Relaxed structures from a DFT study of these cases:
- tetrakis(ethylmethylamido)hafnium adsorbed on a full inhibitor layer of trimethoxy(propyl)silane (bound by Si(nPr)(OMe)3 + H* → SiC5H13O2* + CH4O; 2.5 per nm²) on amorphous HfO2 with 6.7 OH per nm²
- the reaction Hf(NEtMe)4 → HfC12H32N4(H)* (in which the surface's O-H bond parts, with what it took from the surface in brackets; Hf(NEtMe)4 = tetrakis(ethylmethylamido)hafnium) at a full inhibitor layer of trimethoxy(propyl)silane (bound by Si(nPr)(OMe)3 + H* → SiC5H13O2* + CH4O; 2.5 per nm²) on amorphous HfO2 with 6.7 OH per nm²
- the reaction [C5H13O2Si]* + Hf(NEtMe)4 → NEtMe* + [C5H13O2Si]Hf(NEtMe)3* (Hf(NEtMe)4 = tetrakis(ethylmethylamido)hafnium) at a full inhibitor layer of trimethoxy(propyl)silane (bound by Si(nPr)(OMe)3 + H* → SiC5H13O2* + CH4O; 2.5 per nm²) on amorphous HfO2 with 6.7 OH per nm²
- the reaction O-H* + Hf(NEtMe)4 → O-Hf(NEtMe)3* + HNEtMe (Hf(NEtMe)4 = tetrakis(ethylmethylamido)hafnium) at a full inhibitor layer of trimethoxy(propyl)silane (bound by Si(nPr)(OMe)3 + H* → SiC5H13O2* + CH4O; 2.5 per nm²) on amorphous HfO2 with 6.7 OH per nm²
- tetrakis(ethylmethylamido)hafnium adsorbed on a full inhibitor layer of trimethoxy(propyl)silane (bound by Si(nPr)(OMe)3 + H* → SiC5H13O2* + CH4O; 2.5 per nm²), less one molecule per cell, on amorphous HfO2 with 6.7 OH per nm²
- the reaction Hf(NEtMe)4 → HfC12H32N4(H)* (in which the surface's O-H bond parts, with what it took from the surface in brackets; Hf(NEtMe)4 = tetrakis(ethylmethylamido)hafnium) at a full inhibitor layer of trimethoxy(propyl)silane (bound by Si(nPr)(OMe)3 + H* → SiC5H13O2* + CH4O; 2.5 per nm²), less one molecule per cell, on amorphous HfO2 with 6.7 OH per nm²
- the reaction O-H* + Hf(NEtMe)4 → O-Hf(NEtMe)3* + HNEtMe (Hf(NEtMe)4 = tetrakis(ethylmethylamido)hafnium) at a full inhibitor layer of trimethoxy(propyl)silane (bound by Si(nPr)(OMe)3 + H* → SiC5H13O2* + CH4O; 2.5 per nm²), less one molecule per cell, on amorphous HfO2 with 6.7 OH per nm²
- the reaction O-[C5H13O2Si]* + Hf(NEtMe)4 → O-Hf(NEtMe)3* + [C5H13O2Si]NEtMe* (Hf(NEtMe)4 = tetrakis(ethylmethylamido)hafnium) at a full inhibitor layer of trimethoxy(propyl)silane (bound by Si(nPr)(OMe)3 + H* → SiC5H13O2* + CH4O; 2.5 per nm²), less one molecule per cell, on amorphous HfO2 with 6.7 OH per nm²

They can include metastable forms and reference structures, such as a clean host or a free molecule. Learned potentials proposed many of the starting structures, and made any amorphous part.

A slab (C27H82Hf29N4O69Si3), relaxed in r2SCAN+rVV10 with the first 49 atoms held:
214
Lattice="11.0452 0 0 -0.3012 10.8186 0 0 0 35" pbc="T T F"
H 3.936 6.808 6
O 4.147 7.473 6.655
H 0.503 1.544 7.021
H 2.618 3.776 7.005
O 1.034 0.885 7.479
O 1.971 3.436 7.627
H 6.892 8.544 7.691
O 1.544 9.102 7.87
O 9.528 8.735 8.066
Hf 3.057 7.979 8.209
H 4.377 10.627 8.22
O 2.018 6.307 8.3
O 4.565 9.685 8.312
O 6.901 8.257 8.61
Hf -0.088 9.996 8.559
O 10.165 4.413 8.75
Hf 2.333 1.742 8.914
O 4.261 1.958 8.916
Hf 1.026 4.792 8.981
H 6.879 6.044 8.958
O 9.872 0.572 9.287
O 6.962 5.309 9.578
O 7.571 2.533 9.751
Hf 8.725 8.243 9.782
O 1.72 0.124 9.932
Hf 5.617 9.168 10.042
O 1.548 3.061 10.13
Hf 8.717 4.309 10.109
O 3.958 7.954 10.117
Hf 5.618 2.347 10.356
O 9.403 6.454 10.389
O 10.53 9.066 10.431
O 5.564 0.263 10.567
Hf 8.797 1.012 10.78
O 7.66 9.826 10.836
O 0.983 5.385 10.872
O 5.046 4.194 10.951
O 6.887 7.56 10.973
O 9.74 2.813 11.216
Hf 6.206 5.764 11.69
O 1.466 8.172 11.661
Hf 0.733 10.249 11.7
Hf -0.152 6.857 11.828
Hf 0.517 3.438 11.92
O 7.726 4.499 11.956
O 4.279 2.079 12.061
O 6.846 1.814 12.203
Hf 3.387 7.977 12.179
O 5.192 9.052 12.168
O 9.955 0.165 12.27
O 0.981 1.473 12.34
O 4.171 6.112 12.331
O 10.29 5.028 12.578
O 2.81 10.175 12.555
Hf 5.164 0.308 12.65
Hf 4.004 4.005 12.73
Hf 7.385 8.688 12.748
O 9.409 8.101 12.765
O 2.086 3.81 13.187
O 6.787 6.864 13.481
O 6.68 10.451 13.497
Hf 7.465 3.124 13.639
O 5.734 4.21 13.604
O 0.458 9.914 13.725
O 0.387 6.864 13.888
Hf 10.796 1.074 13.996
O -0.071 3.16 14.241
O 3.009 8.107 14.231
O 8.861 1.733 14.259
O 4.4 0.277 14.54
Hf 10.203 5.155 14.557
Hf 10.161 8.6 14.723
Hf 2.269 10.092 14.714
O 8.278 4.676 14.81
H 5.748 4.963 14.803
O 7.975 8.785 14.827
O 3.17 5.13 15.007
Hf 7.922 0.132 15.137
O 1.57 1.23 15.104
O 6.566 1.857 15.144
Hf 1.86 3.35 15.205
Hf 1.921 6.801 15.371
Hf 7.393 6.751 15.448
O 9.649 10.532 15.411
O 3.852 2.822 15.487
O 9.452 6.858 15.574
O 5.814 5.421 15.721
O 0.73 5.067 15.815
O 0.958 8.573 15.85
Hf 4.978 1.296 16.214
O 6.275 7.978 16.643
O 3.064 10.401 16.654
O 6.281 10.629 16.687
Hf 4.238 4.695 16.752
H 6.176 9.634 16.803
H 10.417 3.259 16.904
O 3.116 6.558 17.061
H 10.96 1.594 17.243
H 5.586 7.539 17.158
O 2.367 3.72 17.421
H 9.836 5.302 17.448
O 5.297 2.985 17.496
C 10.496 2.488 17.676
O 7.85 5.87 17.704
H 3.309 7.222 17.738
H -0.026 9.972 17.732
H 9.478 2.234 17.989
H 5.973 3.107 18.18
C 9.215 5.827 18.165
Si 3.016 10.249 18.243
O 5.255 5.6 18.332
H 9.605 6.842 18.277
O 4.493 0.596 18.497
O 3.564 8.777 18.748
O 0.176 2.943 18.805
Si 1.565 3.832 18.82
C 0.203 9.865 18.795
H 1.542 0.919 18.899
Si 6.73 5.517 18.911
H 0.39 8.793 18.941
H 9.28 5.303 19.12
O 1.17 5.408 19.132
C 1.454 10.689 19.125
H 6.377 0.512 19.307
H 7.606 8.395 19.251
O 7.033 3.951 19.384
H 9.147 9.784 19.361
H 10.184 0.565 19.509
C 5.357 0.765 19.61
H 5.902 8.331 19.565
C 10.06 10.314 19.637
H 5.315 1.805 19.939
H 3.582 7.142 19.968
C 6.875 8.133 20.022
C 3.275 8.188 20.017
H 2.838 2.176 20.105
H 8.876 3.273 20.075
H 4.488 4.011 20.051
H 2.207 8.238 20.244
H 1.641 10.663 20.209
C 2.506 3.2 20.302
H 0.087 6.708 20.283
H 5.06 0.113 20.436
C 7.859 3.467 20.431
C 0.587 5.739 20.376
C 7.008 6.645 20.36
H 10.887 4.998 20.696
H 10.244 10.148 20.704
H 7.437 2.531 20.803
C 3.692 4.028 20.798
H 7.992 6.469 20.81
H 3.835 8.686 20.815
H 3.409 5.082 20.89
H 7.035 10.07 21.016
H 1.764 3.113 21.105
H 6.276 6.371 21.133
H 1.344 5.818 21.167
H 7.904 4.174 21.266
C 7.071 9.005 21.253
H 10.82 1.909 21.58
H 8.041 8.808 21.718
H 6.304 8.796 22.006
H 8.73 0.784 22.139
H 4.554 2.491 22.066
C 4.231 3.534 22.135
H 2.712 0.563 22.359
H 10.307 8.814 22.413
H 5.087 4.125 22.473
H 9.704 6.42 22.454
H 0.711 7.822 22.529
H 3.896 10.453 22.613
C 10.912 2.137 22.652
H 10.441 3.122 22.815
H 0.927 2.233 22.891
H 3.461 3.582 22.911
C 2.924 10.702 23.046
C -0.19 8.145 23.082
H 2.338 9.782 23.115
C 8.878 1.027 23.204
H 8.409 2.016 23.354
C 9.995 6.919 23.381
N 10.301 1.112 23.479
H 6.805 10.752 23.769
H 9.085 7.21 23.911
H 8.293 9.824 23.942
H 10.529 6.19 23.993
C 8.156 0.002 24.061
H 4.001 1.457 24.274
N 0.202 8.901 24.252
C 3.411 0.536 24.405
H 1.99 7.808 24.599
Hf 0.305 0.011 24.852
H 3.723 10.7 25.05
H 8.2 0.266 25.119
N 2.159 0.867 25.063
C 1.105 8.185 25.137
H 0.632 7.333 25.642
H 2.841 2.715 25.841
H 1.475 8.852 25.929
C 2.395 1.767 26.178
H 10.047 2.093 26.425
N 10.403 0.036 26.659
H 1.464 2.004 26.7
H 3.081 1.331 26.922
H 9.966 8.801 26.919
C 9.893 1.297 27.163
H 8.81 1.245 27.359
C 9.715 9.714 27.468
H 8.619 9.704 27.598
H 10.379 1.621 28.094
H 0.42 9.657 28.739
C 10.378 9.669 28.843
H 10.073 8.773 29.388
H 10.106 10.533 29.45

A slab (C27H82Hf29N4O69Si3), relaxed in r2SCAN+rVV10 with the first 49 atoms held:
214
Lattice="11.0452 0 0 -0.3012 10.8186 0 0 0 35" pbc="T T F"
H 3.936 6.808 6
O 4.147 7.473 6.655
H 0.503 1.544 7.021
H 2.618 3.776 7.005
O 1.034 0.885 7.479
O 1.971 3.436 7.627
H 6.892 8.544 7.691
O 1.544 9.102 7.87
O 9.528 8.735 8.066
Hf 3.057 7.979 8.209
H 4.377 10.627 8.22
O 2.018 6.307 8.3
O 4.565 9.685 8.312
O 6.901 8.257 8.61
Hf -0.088 9.996 8.559
O 10.165 4.413 8.75
Hf 2.333 1.742 8.914
O 4.261 1.958 8.916
Hf 1.026 4.792 8.981
H 6.879 6.044 8.958
O 9.872 0.572 9.287
O 6.962 5.309 9.578
O 7.571 2.533 9.751
Hf 8.725 8.243 9.782
O 1.72 0.124 9.932
Hf 5.617 9.168 10.042
O 1.548 3.061 10.13
Hf 8.717 4.309 10.109
O 3.958 7.954 10.117
Hf 5.618 2.347 10.356
O 9.403 6.454 10.389
O 10.53 9.066 10.431
O 5.564 0.263 10.567
Hf 8.797 1.012 10.78
O 7.66 9.826 10.836
O 0.983 5.385 10.872
O 5.046 4.194 10.951
O 6.887 7.56 10.973
O 9.74 2.813 11.216
Hf 6.206 5.764 11.69
O 1.466 8.172 11.661
Hf 0.733 10.249 11.7
Hf -0.152 6.857 11.828
Hf 0.517 3.438 11.92
O 7.726 4.499 11.956
O 4.279 2.079 12.061
O 6.846 1.814 12.203
Hf 3.387 7.977 12.179
O 5.192 9.052 12.168
O 9.953 0.162 12.272
O 0.978 1.473 12.333
O 4.176 6.114 12.334
Hf 5.16 0.306 12.648
O 10.291 5.029 12.584
O 2.808 10.178 12.558
Hf 4.011 4.002 12.746
Hf 7.387 8.691 12.746
O 9.41 8.104 12.765
O 2.085 3.82 13.172
O 6.791 6.869 13.486
O 6.68 10.453 13.495
Hf 7.474 3.129 13.628
O 5.753 4.232 13.601
O 0.46 9.913 13.724
O 0.382 6.872 13.889
Hf 10.798 1.072 13.99
O -0.067 3.155 14.242
O 3.015 8.11 14.231
O 8.865 1.736 14.252
O 4.413 0.25 14.547
Hf 10.205 5.155 14.564
Hf 10.163 8.604 14.721
Hf 2.269 10.095 14.726
O 8.284 4.668 14.828
H 5.772 4.963 14.797
O 7.981 8.791 14.826
O 3.174 5.146 14.972
Hf 7.928 0.137 15.131
O 1.592 1.223 15.073
O 6.574 1.868 15.143
Hf 1.866 3.347 15.187
O 3.877 2.833 15.4
Hf 1.919 6.803 15.358
Hf 7.398 6.759 15.45
O 9.655 10.54 15.415
O 9.454 6.861 15.58
O 5.831 5.422 15.723
O 0.736 5.068 15.804
O 0.971 8.583 15.846
Hf 4.981 1.304 16.196
Hf 4.229 4.709 16.716
O 6.298 7.988 16.658
O 3.06 10.468 16.695
O 6.285 10.639 16.677
H 6.185 9.645 16.799
H 10.52 2.842 17.01
O 3.108 6.553 17.05
H 0.65 1.517 17.229
H 5.626 7.566 17.206
O 2.377 3.709 17.348
O 5.216 2.977 17.481
H 8.155 3.253 17.598
H 9.808 5.219 17.574
C 10.934 2.122 17.729
O 7.83 5.867 17.727
H 3.35 7.242 17.687
H 0.117 9.992 17.782
H 10.128 1.451 18.032
H 9.602 6.886 18.123
C 9.196 5.876 18.189
H 5.777 3.118 18.26
Si 3.118 10.215 18.276
O 5.217 5.555 18.355
O 4.577 0.557 18.577
C 8.077 3.042 18.67
O 3.722 8.724 18.659
H 7.82 1.988 18.801
Si 1.706 3.787 18.822
H 0.58 8.643 18.767
C 0.356 9.716 18.812
O 0.403 2.774 18.881
Si 6.705 5.419 18.902
O 1.188 5.317 19.132
H 1.65 0.76 19.239
H 9.036 3.229 19.156
H 9.246 5.531 19.223
O 7.045 3.829 19.272
H 9.286 9.544 19.271
C 1.587 10.511 19.268
H 3.901 3.129 19.514
H 7.878 8.116 19.48
H 6.047 10.797 19.466
C 5.463 0.578 19.69
H 6.161 8.279 19.662
C 10.195 9.961 19.709
H 10.333 0.214 19.857
H 5.755 1.61 19.892
H 3.953 7.091 19.858
C 3.497 8.08 19.92
C 2.974 3.245 20.086
H 2.428 7.97 20.116
H -0.031 6.595 20.165
C 7.06 7.932 20.181
C 0.578 5.705 20.348
H 1.809 10.295 20.323
H 2.731 2.235 20.43
C 6.962 6.426 20.445
H 4.973 0.185 20.586
H 3.962 8.64 20.736
H 10.327 9.514 20.7
H -0.073 4.922 20.76
H 3.437 5.168 20.947
H 7.858 6.085 20.979
H 1.326 5.955 21.104
H 6.122 6.211 21.119
H 7.421 9.806 21.236
C 3.259 4.143 21.29
H 8.027 2.919 21.465
H 5.364 3.657 21.462
C 7.281 8.744 21.45
H 0.61 0.793 21.74
H 9.258 1.724 21.924
H 2.385 4.186 21.948
H 0.651 2.534 21.967
H 8.172 8.397 21.983
C 4.465 3.67 22.086
H 6.432 8.645 22.134
C 8.351 2.232 22.26
H 7.564 1.467 22.364
C 0.969 1.582 22.411
H 2.071 1.567 22.384
H 4.314 2.654 22.463
H -0.144 6.505 22.808
H 4.661 4.317 22.945
H 0.676 9.643 22.858
H 7.126 4.399 23.135
H 9.419 5.639 23.24
N 8.574 2.938 23.51
C 10.384 5.976 23.624
H 1.961 5.772 23.67
N 0.476 1.452 23.766
H 10.258 9.691 23.847
H 6.519 2.955 23.923
C 7.375 3.65 23.906
C 0.302 9.775 23.876
N 0.119 4.858 24.12
H 2.456 3.39 24.285
H 10.196 6.726 24.41
C 1.023 0.304 24.462
H 2.126 0.361 24.463
Hf 10.378 2.984 24.466
C 1.443 5.293 24.521
H 0.696 8.953 24.479
C 2.297 4.154 25.05
C 7.477 4.336 25.257
H 8.321 5.033 25.298
H 1.36 6.078 25.294
H 3.274 4.518 25.372
H 0.711 0.354 25.51
H 6.571 4.912 25.452
H 9.161 0.958 25.922
H 1.825 3.672 25.913
H 7.602 3.612 26.063
N 10.157 2.727 26.467
C 9.437 1.52 26.825
H 10.802 4.56 27.176
H 8.5 1.745 27.36
H 10.023 0.836 27.454
C 10.384 3.63 27.576
H 9.421 3.898 28.045
H 1.237 2.803 28.215
C 0.274 3.079 28.65
H 10.9 2.194 29.13
H 0.448 3.825 29.427

A slab (C27H82Hf29N4O69Si3), relaxed in r2SCAN+rVV10 with the first 49 atoms held:
214
Lattice="11.0452 0 0 -0.3012 10.8186 0 0 0 35" pbc="T T F"
H 3.936 6.808 6
O 4.147 7.473 6.655
H 0.503 1.544 7.021
H 2.618 3.776 7.005
O 1.034 0.885 7.479
O 1.971 3.436 7.627
H 6.892 8.544 7.691
O 1.544 9.102 7.87
O 9.528 8.735 8.066
Hf 3.057 7.979 8.209
H 4.377 10.627 8.22
O 2.018 6.307 8.3
O 4.565 9.685 8.312
O 6.901 8.257 8.61
Hf -0.088 9.996 8.559
O 10.165 4.413 8.75
Hf 2.333 1.742 8.914
O 4.261 1.958 8.916
Hf 1.026 4.792 8.981
H 6.879 6.044 8.958
O 9.872 0.572 9.287
O 6.962 5.309 9.578
O 7.571 2.533 9.751
Hf 8.725 8.243 9.782
O 1.72 0.124 9.932
Hf 5.617 9.168 10.042
O 1.548 3.061 10.13
Hf 8.717 4.309 10.109
O 3.958 7.954 10.117
Hf 5.618 2.347 10.356
O 9.403 6.454 10.389
O 10.53 9.066 10.431
O 5.564 0.263 10.567
Hf 8.797 1.012 10.78
O 7.66 9.826 10.836
O 0.983 5.385 10.872
O 5.046 4.194 10.951
O 6.887 7.56 10.973
O 9.74 2.813 11.216
Hf 6.206 5.764 11.69
O 1.466 8.172 11.661
Hf 0.733 10.249 11.7
Hf -0.152 6.857 11.828
Hf 0.517 3.438 11.92
O 7.726 4.499 11.956
O 4.279 2.079 12.061
O 6.846 1.814 12.203
Hf 3.387 7.977 12.179
O 5.192 9.052 12.168
O 9.955 0.163 12.269
O 0.982 1.474 12.34
O 4.174 6.113 12.335
O 10.291 5.028 12.581
O 2.81 10.175 12.556
Hf 5.163 0.308 12.65
Hf 4.005 4.005 12.731
Hf 7.386 8.688 12.747
O 9.41 8.103 12.764
O 2.086 3.809 13.187
O 6.787 6.864 13.481
O 6.681 10.451 13.495
Hf 7.465 3.125 13.639
O 5.734 4.21 13.605
O 0.458 9.913 13.724
O 0.387 6.865 13.89
Hf 10.797 1.074 13.996
O -0.07 3.159 14.243
O 3.009 8.105 14.231
O 8.863 1.734 14.256
O 4.402 0.275 14.54
Hf 10.203 5.155 14.561
Hf 10.161 8.6 14.723
Hf 2.269 10.091 14.716
O 8.279 4.675 14.813
H 5.751 4.963 14.805
O 7.977 8.785 14.826
O 3.171 5.131 15.006
Hf 7.923 0.133 15.134
O 1.575 1.227 15.097
O 6.567 1.857 15.142
Hf 1.861 3.351 15.203
Hf 1.92 6.801 15.373
Hf 7.391 6.755 15.447
O 9.65 10.533 15.411
O 3.853 2.822 15.484
O 9.451 6.859 15.574
O 5.817 5.422 15.723
O 0.73 5.066 15.817
O 0.959 8.574 15.853
Hf 4.98 1.296 16.213
O 6.256 7.988 16.624
O 3.066 10.407 16.658
O 6.284 10.629 16.684
Hf 4.238 4.692 16.75
H 6.175 9.632 16.792
H 10.376 3.201 16.916
O 3.113 6.556 17.062
H 5.562 7.552 17.133
H 0.079 1.602 17.192
O 2.373 3.72 17.419
O 5.297 2.985 17.493
H 9.788 5.177 17.566
C 10.562 2.419 17.66
O 7.847 5.922 17.72
H 3.309 7.223 17.736
H -0.028 9.947 17.807
H 9.589 2.029 17.975
H 9.67 6.863 18.083
H 5.983 3.116 18.167
C 9.216 5.876 18.172
Si 3.038 10.24 18.246
O 5.253 5.598 18.33
O 4.51 0.592 18.501
O 3.596 8.765 18.73
O 0.193 2.924 18.8
Si 1.581 3.818 18.824
H 1.573 0.905 18.93
Si 6.727 5.525 18.914
C 0.229 9.851 18.866
H 0.417 8.781 19.022
O 1.174 5.386 19.157
H 9.261 5.549 19.212
C 1.49 10.675 19.155
H 6.383 0.377 19.317
H 7.713 8.356 19.331
O 7.038 3.953 19.364
H 5.988 8.371 19.532
H 9.193 9.78 19.508
H 10.232 0.566 19.591
C 5.392 0.74 19.604
C 10.114 10.317 19.738
H 5.447 1.798 19.869
H 8.975 3.38 19.885
H 2.937 2.178 20.031
H 3.688 7.142 19.962
C 3.35 8.178 20.01
H 4.488 4.083 20.076
C 6.92 8.126 20.051
H 1.703 10.657 20.235
C 2.546 3.169 20.284
C 7.969 3.452 20.311
H 0.104 6.679 20.326
H 2.284 8.197 20.255
C 0.584 5.699 20.404
C 6.963 6.632 20.386
H 5.035 0.174 20.468
H 7.649 2.451 20.611
H 10.867 4.964 20.697
C 3.69 4.034 20.82
H 3.909 8.701 20.792
H 10.338 10.179 20.801
H 7.9 6.412 20.912
H 3.355 5.068 20.956
H 1.812 2.997 21.081
H 6.161 6.386 21.097
H 7.096 10.052 21.068
H 8.003 4.081 21.207
H 1.333 5.745 21.205
C 7.078 8.984 21.297
H 10.741 2.06 21.638
H 8.012 8.745 21.814
H 4.628 2.49 22.023
H 6.261 8.8 22.002
C 4.248 3.509 22.138
H 8.738 0.78 22.214
H 2.965 0.491 22.312
H 10.345 8.817 22.444
H 5.067 4.131 22.51
H 0.759 7.833 22.514
H 9.745 6.432 22.555
C 10.855 2.255 22.717
H 4.118 10.372 22.707
H 0.871 2.396 22.926
H 10.336 3.204 22.932
H 3.47 3.478 22.908
C -0.118 8.162 23.1
H 2.517 9.753 23.142
C 3.124 10.658 23.062
C 8.903 1.009 23.28
N 10.325 1.167 23.521
H 8.384 1.967 23.466
C 10.086 6.94 23.461
H 6.91 10.624 23.87
H 10.653 6.215 24.049
H 9.207 7.237 24.038
H 8.451 9.777 23.981
C 7.963 10.746 24.135
H 4.144 1.469 24.248
N 0.321 8.944 24.236
C 3.532 0.565 24.392
H 2.114 7.85 24.55
Hf 0.404 0.056 24.822
N 2.242 0.954 24.933
C 1.25 8.247 25.108
H 3.788 10.759 25.114
H 8.326 0.172 25.197
H 2.846 2.903 25.498
H 0.791 7.412 25.655
C 2.39 1.999 25.931
H 1.653 8.935 25.867
H 1.419 2.288 26.346
H 10.038 2.106 26.43
N 10.592 0.097 26.678
H 3.021 1.684 26.777
H 10.33 8.864 27.007
C 10.026 1.325 27.198
H 8.974 1.184 27.498
C 10.109 9.781 27.564
H 9.049 9.711 27.864
H 10.565 1.719 28.071
H 0.993 9.859 28.544
C -0.064 9.822 28.819
H -0.231 8.936 29.436
H -0.283 10.699 29.431

A slab (C15H50Hf28O69Si3), relaxed in r2SCAN+rVV10 with the first 49 atoms held:
165
Lattice="11.0452 0 0 -0.3012 10.8186 0 0 0 30" pbc="T T F"
H 3.936 6.808 6
O 4.147 7.473 6.655
H 0.503 1.544 7.021
H 2.618 3.776 7.005
O 1.034 0.885 7.479
O 1.971 3.436 7.627
H 6.892 8.544 7.691
O 1.544 9.102 7.87
O 9.528 8.735 8.066
Hf 3.057 7.979 8.209
H 4.377 10.627 8.22
O 2.018 6.307 8.3
O 4.565 9.685 8.312
O 6.901 8.257 8.61
Hf -0.088 9.996 8.559
O 10.165 4.413 8.75
Hf 2.333 1.742 8.914
O 4.261 1.958 8.916
Hf 1.026 4.792 8.981
H 6.879 6.044 8.958
O 9.872 0.572 9.287
O 6.962 5.309 9.578
O 7.571 2.533 9.751
Hf 8.725 8.243 9.782
O 1.72 0.124 9.932
Hf 5.617 9.168 10.042
O 1.548 3.061 10.13
Hf 8.717 4.309 10.109
O 3.958 7.954 10.117
Hf 5.618 2.347 10.356
O 9.403 6.454 10.389
O 10.53 9.066 10.431
O 5.564 0.263 10.567
Hf 8.797 1.012 10.78
O 7.66 9.826 10.836
O 0.983 5.385 10.872
O 5.046 4.194 10.951
O 6.887 7.56 10.973
O 9.74 2.813 11.216
Hf 6.206 5.764 11.69
O 1.466 8.172 11.661
Hf 0.733 10.249 11.7
Hf -0.152 6.857 11.828
Hf 0.517 3.438 11.92
O 7.726 4.499 11.956
O 4.279 2.079 12.061
O 6.846 1.814 12.203
Hf 3.387 7.977 12.179
O 5.192 9.052 12.168
O 9.953 0.152 12.263
O 0.965 1.471 12.327
O 4.168 6.107 12.345
O 10.305 5.022 12.599
O 2.823 10.18 12.567
Hf 5.163 0.316 12.657
Hf 3.988 4.014 12.699
Hf 7.387 8.689 12.745
O 9.407 8.089 12.756
O 2.092 3.765 13.229
O 6.789 6.845 13.458
O 6.663 10.442 13.51
Hf 7.444 3.114 13.664
O 5.667 4.134 13.667
O 0.46 9.884 13.716
O 0.4 6.857 13.891
Hf 10.783 1.056 13.988
O 8.842 1.711 14.248
O 3.016 8.096 14.207
O 10.955 3.141 14.287
O 4.359 0.434 14.537
Hf 10.204 5.15 14.586
Hf 10.179 8.569 14.72
Hf 2.276 10.137 14.7
O 8.278 4.646 14.812
O 7.998 8.787 14.819
H 5.743 4.921 14.93
O 1.573 1.171 15.043
Hf 7.908 0.122 15.145
O 6.558 1.861 15.168
O 3.202 4.986 15.154
Hf 1.82 3.336 15.269
Hf 1.984 6.8 15.375
Hf 7.324 6.792 15.43
O 9.649 10.517 15.408
O 9.42 6.836 15.566
O 0.762 5.087 15.84
O 5.864 5.394 15.818
O 0.958 8.522 15.869
O 5.893 8.102 16.127
O 3.571 2.716 16.16
Hf 4.991 1.268 16.303
H 5.031 7.7 16.311
H 6.015 9.566 16.577
O 3.143 10.315 16.624
O 6.24 10.571 16.669
H 9.909 3.074 16.816
H 10.515 1.395 16.938
O 3.37 6.783 16.918
Hf 4.29 4.66 16.974
C 10.538 2.387 17.39
O 0.853 2.844 17.404
H 9.157 8.138 17.449
O 5.609 2.974 17.482
H 6.529 3.248 17.516
H 3.46 7.403 17.659
H -0.263 10.201 17.677
H 10.535 6.482 17.751
O 7.637 6.785 17.803
H 7.665 8.841 18.131
O 2.719 4.438 18.224
C 8.346 7.986 18.157
Si 2.94 10.264 18.209
H 10.147 2.331 18.408
H 8.469 4.133 18.42
H 1.146 6.645 18.372
O 4.39 0.645 18.496
O 5.38 5.527 18.474
C 0.136 6.295 18.609
H 1.508 1.002 18.656
Si 1.329 3.849 18.689
C 0.052 10.016 18.707
O 3.422 8.824 18.835
H 0.209 8.936 18.765
O 0.13 4.921 18.935
C 1.349 10.786 18.973
Si 6.654 6.224 19.091
H 8.782 7.883 19.149
H 9.021 10.096 19.407
H 7.396 3.227 19.533
C 8.144 4.025 19.463
H 10.809 6.851 19.474
C 4.991 0.993 19.742
H 5.825 8.447 19.726
C 10.014 10.441 19.696
H 6.001 0.577 19.783
H 10.27 0.71 19.776
H 5.037 2.079 19.812
H 9.022 3.751 20.048
O 7.628 5.239 19.97
H 3.081 7.163 19.98
C 2.918 8.241 20.04
H 1.826 0.019 20.058
H 1.85 8.432 20.158
H 2.324 2.266 20.27
C 1.5 2.983 20.326
C 6.201 7.579 20.281
H 4.403 0.591 20.572
H 0.609 2.412 20.613
H 10.225 10.057 20.698
H 5.316 7.153 20.772
H 3.457 8.634 20.904
H 8.019 8.561 20.948
H 2.693 4.61 21.094
C 1.823 4.023 21.411
C 7.178 8.011 21.378
H 0.99 4.727 21.5
H 7.605 7.124 21.854
H 6.074 9.783 21.97
C 6.504 8.888 22.428
H 2.959 2.7 22.7
C 2.109 3.385 22.764
H 5.69 8.347 22.92
H 1.248 2.81 23.114
H 7.205 9.211 23.2
H 2.343 4.135 23.522
